Relaxed structures from a DFT study of these cases:
- MoO2Cl2 adsorbed on a full inhibitor layer of butanoic acid (bound by nPrCOOH + OH* → C4H7O2* + H2O; 4.5 per nm²) on amorphous Al2O3 with 7.2 OH per nm²
- the reaction [C4H7O2]* + MoO2Cl2 → Cl* + [C4H7O2]MoO2Cl* at a full inhibitor layer of butanoic acid (bound by nPrCOOH + OH* → C4H7O2* + H2O; 4.5 per nm²) on amorphous Al2O3 with 7.2 OH per nm²
- the reaction O-H* + MoO2Cl2 → O-MoO2Cl* + HCl at a full inhibitor layer of butanoic acid (bound by nPrCOOH + OH* → C4H7O2* + H2O; 4.5 per nm²) on amorphous Al2O3 with 7.2 OH per nm²
- MoO2Cl2 adsorbed on a full inhibitor layer of butanoic acid (bound by nPrCOOH + OH* → C4H7O2* + H2O; 4.5 per nm²), less one molecule per cell, on amorphous Al2O3 with 7.2 OH per nm²
- the reaction [C4H7O2]* + MoO2Cl2 → Cl* + [C4H7O2]MoO2Cl* at a full inhibitor layer of butanoic acid (bound by nPrCOOH + OH* → C4H7O2* + H2O; 4.5 per nm²), less one molecule per cell, on amorphous Al2O3 with 7.2 OH per nm²
- the reaction O-H* + MoO2Cl2 → O-MoO2Cl* + HCl at a full inhibitor layer of butanoic acid (bound by nPrCOOH + OH* → C4H7O2* + H2O; 4.5 per nm²), less one molecule per cell, on amorphous Al2O3 with 7.2 OH per nm²

They can include metastable forms and reference structures, such as a clean host or a free molecule. Learned potentials proposed many of the starting structures, and made any amorphous part.

A slab (Al36C16H38O65), relaxed in r2SCAN+rVV10 with the first 52 atoms held:
155
Lattice="10.3634 0 0 -0.0736 10.699 0 0 0 30" pbc="T T F"
H 0.559 4.656 6
H 9.607 0.713 6.199
H 5.632 10.403 6.731
O 0.467 5.129 6.829
O 9.748 10.666 6.761
H 9.216 6.821 7.071
O 5.081 10.394 7.52
H 5.85 3.325 7.611
H 1.074 0.032 7.696
O 8.667 6.339 7.703
O 9.895 2.857 7.856
O 7.309 9.059 7.923
O 7.394 1.112 8.008
O 5.21 2.731 8.013
O 2.407 3.369 8.13
Al 9.449 4.684 8.081
Al 1.776 5.05 8.104
O 2.843 6.349 8.106
Al 8.641 10.293 8.097
O 1.708 0.529 8.281
Al 1.059 2.227 8.485
Al 5.694 1.061 8.626
O 7.882 4.029 8.639
O 9.609 8.793 8.656
Al 8.473 2.212 8.85
Al 5.698 9.097 8.78
Al 8.071 7.672 8.858
O 3.776 9.044 9.201
Al 3.864 3.176 9.336
O 0.419 4.942 9.326
O 9.387 0.712 9.424
Al 3.141 7.388 9.432
O 4.031 1.361 9.509
O 6.329 7.542 9.528
Al 2.936 10.63 9.5
O 5.972 10.427 9.972
Al 6.879 4.149 10.114
O 0.801 2.328 10.245
O 5.134 4.168 10.174
Al 10.305 8.272 10.16
O 1.593 7.613 10.329
O 9.011 7.104 10.36
O 7.605 2.534 10.503
O 2.728 4.054 10.619
Al 0.226 0.58 10.739
O 4.096 6.629 10.674
Al 0.954 4.024 10.781
O 1.936 10.629 10.955
O 7.274 5.504 11.122
Al 5.875 6.843 11.183
O 9.971 9.604 11.252
Al 4.009 4.947 11.604
Al 5.914 10.127 11.639
Al 8.884 5.932 11.69
O 10.062 4.565 11.939
Al 8.041 1.814 12.11
Al 1.98 7.278 12.071
O 6.388 8.44 12.17
O 9.753 1.271 12.28
O 4.402 10.523 12.469
O 6.899 0.551 12.596
O 2.473 5.657 12.56
O 5.239 5.974 12.621
O 0.283 7.474 12.696
Al 2.557 10.404 12.709
O 4.492 3.606 12.789
Al 10.073 9.176 12.902
O 2.761 8.52 13.038
O 2.294 1.466 13.195
O 7.6 3.145 13.156
O 8.625 5.962 13.486
O 0.884 10.211 13.59
Al 3.48 2.559 13.748
Al 6.003 3.351 13.774
Al 9.697 4.363 13.782
Al 7.066 8.492 13.839
Al 0.436 1.201 13.88
Al 5.281 0.232 14.03
O 8.81 8.666 13.99
O 0.205 2.91 14.339
Al 2.26 5.421 14.294
Al 5.146 6.148 14.323
O 5.035 1.919 14.479
O 0.557 5.52 14.525
Al 9.994 7.067 14.46
H 1.59 3.365 14.75
O 2.566 3.725 14.765
O 6.507 7.142 14.801
O 6.493 9.919 14.764
O 3.579 10.156 14.783
O 6.046 4.717 14.925
O 3.509 6.573 14.868
Al 2.816 8.38 14.882
O 9.129 0.998 15.084
Al 7.665 5.64 15.068
O 8.686 4.197 15.319
O 1.057 7.988 15.269
H 3.106 10.694 15.448
O 1.523 1.04 15.748
Al 7.865 10.597 15.721
Al 9.359 2.643 15.832
O 8.877 6.741 15.92
H 1.134 7.653 16.218
H 8.561 7.586 16.3
O 3.328 8.499 16.666
O 6.871 0.842 16.843
C 1.401 1.76 16.775
O 8.386 9.246 16.78
O 0.413 2.536 16.984
H 3.401 2.113 17.212
O 8.157 2.607 17.278
C 7.185 1.867 17.539
O 1.791 7.178 17.606
C 2.872 7.786 17.64
C 2.528 1.757 17.774
C 9.082 9.563 17.869
H 2.742 0.709 18.019
H 5.645 8.166 18.039
O 9.467 0.016 18.112
H 9.917 7.635 18.141
H 5.311 1.908 18.504
C 6.351 2.136 18.748
H 1.941 3.581 18.724
C 9.417 8.393 18.75
H 4.82 9.544 18.717
C 3.72 7.703 18.886
C 5.026 8.482 18.884
C 2.304 2.595 19.025
H 6.437 3.186 19.03
H 3.907 6.635 19.053
H 8.47 7.935 19.058
H 6.844 0.2 19.531
H 0.372 1.744 19.52
H 3.269 2.752 19.517
H 0.828 9.23 19.59
H 3.084 8.008 19.725
C 6.807 1.227 19.899
C 10.274 8.754 19.95
C 1.328 1.952 20.002
H 7.829 1.493 20.181
H 0.767 6.782 20.176
C 5.772 8.286 20.198
H 6.709 8.845 20.225
H 1.722 1.002 20.374
H 6.013 7.232 20.359
H 9.763 9.509 20.555
H 4.861 0.999 20.825
C 0.245 7.525 20.784
H 1.15 2.601 20.861
H 5.168 8.617 21.047
C 5.871 1.319 21.094
H 9.701 7.058 21.176
H 5.807 2.342 21.469
H 0.88 7.78 21.635
H 6.216 0.683 21.911

A slab (Al36C16Cl2H38MoO67), relaxed in r2SCAN+rVV10 with the first 52 atoms held:
160
Lattice="10.3634 0 0 -0.0736 10.699 0 0 0 30" pbc="T T F"
H 0.559 4.656 6
H 9.607 0.713 6.199
H 5.632 10.403 6.731
O 0.467 5.129 6.829
O 9.748 10.666 6.761
H 9.216 6.821 7.071
O 5.081 10.394 7.52
H 5.85 3.325 7.611
H 1.074 0.032 7.696
O 8.667 6.339 7.703
O 9.895 2.857 7.856
O 7.309 9.059 7.923
O 7.394 1.112 8.008
O 5.21 2.731 8.013
O 2.407 3.369 8.13
Al 9.449 4.684 8.081
Al 1.776 5.05 8.104
O 2.843 6.349 8.106
Al 8.641 10.293 8.097
O 1.708 0.529 8.281
Al 1.059 2.227 8.485
Al 5.694 1.061 8.626
O 7.882 4.029 8.639
O 9.609 8.793 8.656
Al 8.473 2.212 8.85
Al 5.698 9.097 8.78
Al 8.071 7.672 8.858
O 3.776 9.044 9.201
Al 3.864 3.176 9.336
O 0.419 4.942 9.326
O 9.387 0.712 9.424
Al 3.141 7.388 9.432
O 4.031 1.361 9.509
O 6.329 7.542 9.528
Al 2.936 10.63 9.5
O 5.972 10.427 9.972
Al 6.879 4.149 10.114
O 0.801 2.328 10.245
O 5.134 4.168 10.174
Al 10.305 8.272 10.16
O 1.593 7.613 10.329
O 9.011 7.104 10.36
O 7.605 2.534 10.503
O 2.728 4.054 10.619
Al 0.226 0.58 10.739
O 4.096 6.629 10.674
Al 0.954 4.024 10.781
O 1.936 10.629 10.955
O 7.274 5.504 11.122
Al 5.875 6.843 11.183
O 9.971 9.604 11.252
Al 4.009 4.947 11.604
Al 8.868 5.941 11.711
Al 5.946 10.144 11.659
O 10.055 4.579 11.934
Al 8.086 1.811 12.083
Al 1.96 7.294 12.083
O 9.799 1.29 12.25
O 6.384 8.416 12.153
O 7.034 0.508 12.543
O 2.453 5.664 12.538
O 4.427 10.517 12.518
O 5.233 5.971 12.617
Al 2.559 10.389 12.702
O 4.527 3.581 12.763
O 0.252 7.529 12.756
Al 10.025 9.229 12.925
O 2.775 8.514 13.048
O 2.315 1.455 13.189
O 7.676 3.129 13.168
O 8.648 5.992 13.523
O 0.891 10.221 13.587
Al 3.516 2.544 13.73
Al 6.048 3.312 13.748
Al 0.463 1.22 13.808
Al 9.663 4.363 13.771
Al 7.008 8.441 13.826
O 8.703 8.95 14.054
Al 5.164 0.166 14.15
O 0.229 2.916 14.295
Al 2.292 5.39 14.269
Al 5.184 6.093 14.324
O 5.052 1.891 14.472
O 0.595 5.472 14.521
Al 10.081 7.002 14.487
H 1.611 3.354 14.7
O 2.591 3.702 14.733
O 6.41 9.861 14.736
O 3.534 6.527 14.845
O 6.521 7.106 14.838
O 3.501 10.154 14.847
O 6.072 4.662 14.88
Al 2.856 8.333 14.894
O 9.221 0.973 14.997
Al 7.657 5.619 15.296
O 1.101 7.981 15.279
O 8.729 4.175 15.355
Al 8.023 10.403 15.429
H 3.036 0.015 15.454
Al 9.398 2.593 15.748
O 1.634 1.132 15.822
O 8.973 6.796 15.9
H 1.153 7.744 16.268
H 8.694 7.621 16.351
O 7.022 0.778 16.626
O 3.465 8.368 16.647
O 8.465 9.261 16.749
C 1.458 1.914 16.787
O 0.375 2.578 16.959
O 8.144 2.563 17.312
H 3.483 1.818 17.381
C 7.218 1.677 17.465
C 2.946 7.716 17.628
Cl 6.998 5.316 17.664
O 1.751 7.366 17.656
C 2.533 2.156 17.803
C 9.042 9.656 17.88
H 2.585 3.236 17.962
O 9.462 0.111 18.057
H 5.759 8.005 18.077
H 1.5 10.238 18.329
H 5.321 1.563 18.356
H 10.145 8.013 18.533
H 3.246 10.357 18.541
H 4.082 6.274 18.622
C 6.351 1.729 18.681
Cl 0.097 5.246 18.744
C 3.837 7.334 18.779
H 8.432 7.84 18.809
C 9.256 8.556 18.879
Mo 8.666 3.96 19.025
C 5.119 8.131 18.955
H 4.872 9.193 19.006
C 2.283 10.629 18.981
C 2.242 1.438 19.126
H 6.379 2.721 19.149
H 6.669 10.38 19.175
H 1.24 1.713 19.469
C 6.745 0.643 19.693
O 9.288 2.538 19.671
H 3.225 7.364 19.685
H 2.95 1.807 19.874
H 2.197 10.122 19.945
H 7.768 0.821 20.024
H 6.146 6.659 20.176
C 5.848 7.708 20.223
C 9.477 9.033 20.307
H 10.202 9.849 20.301
O 7.852 4.583 20.35
H 6.75 8.299 20.386
H 4.776 0.36 20.565
H 8.551 9.463 20.7
C 5.792 0.614 20.876
H 0.542 7.507 20.873
H 5.208 7.836 21.101
H 9.231 7.068 21.201
C 9.942 7.899 21.21
H 5.759 1.583 21.38
H 6.038 10.568 21.606
H 10.054 8.232 22.243

A slab (Al36C16Cl2H38MoO67), relaxed in r2SCAN+rVV10 with the first 52 atoms held:
160
Lattice="10.3634 0 0 -0.0736 10.699 0 0 0 30" pbc="T T F"
H 0.559 4.656 6
H 9.607 0.713 6.199
H 5.632 10.403 6.731
O 0.467 5.129 6.829
O 9.748 10.666 6.761
H 9.216 6.821 7.071
O 5.081 10.394 7.52
H 5.85 3.325 7.611
H 1.074 0.032 7.696
O 8.667 6.339 7.703
O 9.895 2.857 7.856
O 7.309 9.059 7.923
O 7.394 1.112 8.008
O 5.21 2.731 8.013
O 2.407 3.369 8.13
Al 9.449 4.684 8.081
Al 1.776 5.05 8.104
O 2.843 6.349 8.106
Al 8.641 10.293 8.097
O 1.708 0.529 8.281
Al 1.059 2.227 8.485
Al 5.694 1.061 8.626
O 7.882 4.029 8.639
O 9.609 8.793 8.656
Al 8.473 2.212 8.85
Al 5.698 9.097 8.78
Al 8.071 7.672 8.858
O 3.776 9.044 9.201
Al 3.864 3.176 9.336
O 0.419 4.942 9.326
O 9.387 0.712 9.424
Al 3.141 7.388 9.432
O 4.031 1.361 9.509
O 6.329 7.542 9.528
Al 2.936 10.63 9.5
O 5.972 10.427 9.972
Al 6.879 4.149 10.114
O 0.801 2.328 10.245
O 5.134 4.168 10.174
Al 10.305 8.272 10.16
O 1.593 7.613 10.329
O 9.011 7.104 10.36
O 7.605 2.534 10.503
O 2.728 4.054 10.619
Al 0.226 0.58 10.739
O 4.096 6.629 10.674
Al 0.954 4.024 10.781
O 1.936 10.629 10.955
O 7.274 5.504 11.122
Al 5.875 6.843 11.183
O 9.971 9.604 11.252
Al 4.009 4.947 11.604
Al 8.868 5.938 11.707
Al 5.945 10.144 11.661
O 10.05 4.573 11.928
Al 8.079 1.816 12.081
Al 1.967 7.299 12.083
O 9.791 1.292 12.238
O 6.383 8.414 12.152
O 7.024 0.518 12.548
O 2.45 5.666 12.535
O 4.423 10.52 12.52
O 5.235 5.969 12.619
Al 2.558 10.391 12.708
O 4.53 3.578 12.763
O 0.265 7.539 12.765
Al 10.029 9.23 12.927
O 2.78 8.52 13.051
O 2.308 1.459 13.197
O 7.683 3.136 13.172
O 8.661 6.006 13.513
O 0.886 10.231 13.594
Al 3.519 2.543 13.733
Al 0.452 1.233 13.776
Al 6.051 3.315 13.754
Al 9.631 4.368 13.768
Al 7.006 8.416 13.826
O 8.693 8.974 14.047
Al 5.169 0.165 14.149
O 0.216 2.919 14.283
Al 2.287 5.389 14.264
Al 5.189 6.081 14.328
O 5.053 1.889 14.475
O 0.591 5.456 14.523
Al 10.085 6.985 14.481
H 1.621 3.357 14.704
O 2.594 3.705 14.73
O 6.406 9.844 14.723
O 3.536 6.52 14.835
O 6.059 4.65 14.899
O 6.52 7.096 14.853
Al 2.869 8.323 14.894
O 3.498 10.161 14.851
O 9.234 0.969 14.981
O 1.115 7.964 15.286
O 8.71 4.164 15.37
Al 7.63 5.612 15.412
Al 8.039 10.384 15.376
H 3.069 0.008 15.494
Al 9.406 2.588 15.721
O 1.652 1.221 15.929
O 8.985 6.807 15.895
H 1.182 7.699 16.262
H 8.722 7.625 16.364
O 7.008 0.806 16.541
O 3.509 8.358 16.63
O 8.481 9.29 16.74
C 1.444 2.031 16.855
O 0.328 2.675 16.978
C 7.144 1.647 17.438
H 3.468 2.217 17.401
O 8.119 2.517 17.383
O 1.845 7.283 17.649
C 3.025 7.674 17.611
Cl 7.053 5.373 17.661
C 9.093 9.724 17.836
C 2.493 2.336 17.881
O 9.48 0.193 17.98
H 5.85 8.049 18.04
H 1.626 10.296 18.134
H 5.26 1.244 18.247
H 2.376 3.377 18.19
H 3.376 10.469 18.155
H 10.277 8.129 18.48
C 6.209 1.653 18.597
H 4.24 6.272 18.57
C 3.95 7.318 18.744
C 2.467 10.643 18.737
Cl 10.325 5.358 18.894
H 8.587 7.919 18.851
C 5.204 8.163 18.916
C 9.392 8.661 18.852
H 6.044 2.671 18.958
Mo 8.795 3.729 18.982
H 4.923 9.218 18.959
C 2.385 1.41 19.102
H 6.825 10.449 19.316
H 1.424 1.575 19.59
H 2.515 10.013 19.63
C 6.754 0.753 19.724
O 9.677 2.479 19.669
H 3.351 7.308 19.659
H 3.161 1.715 19.81
H 7.738 1.103 20.04
H 6.269 6.728 20.146
O 7.704 4.074 20.206
C 5.944 7.77 20.188
C 9.672 9.207 20.245
H 0.039 10.015 20.166
H 6.831 8.385 20.35
H 4.835 0.291 20.623
H 8.764 9.667 20.648
H 0.734 7.682 20.821
C 5.802 0.711 20.908
H 5.3 7.886 21.064
C 10.169 8.124 21.192
H 5.635 1.711 21.313
H 9.44 7.315 21.287
H 6.214 0.09 21.704
H -0.005 8.526 22.188
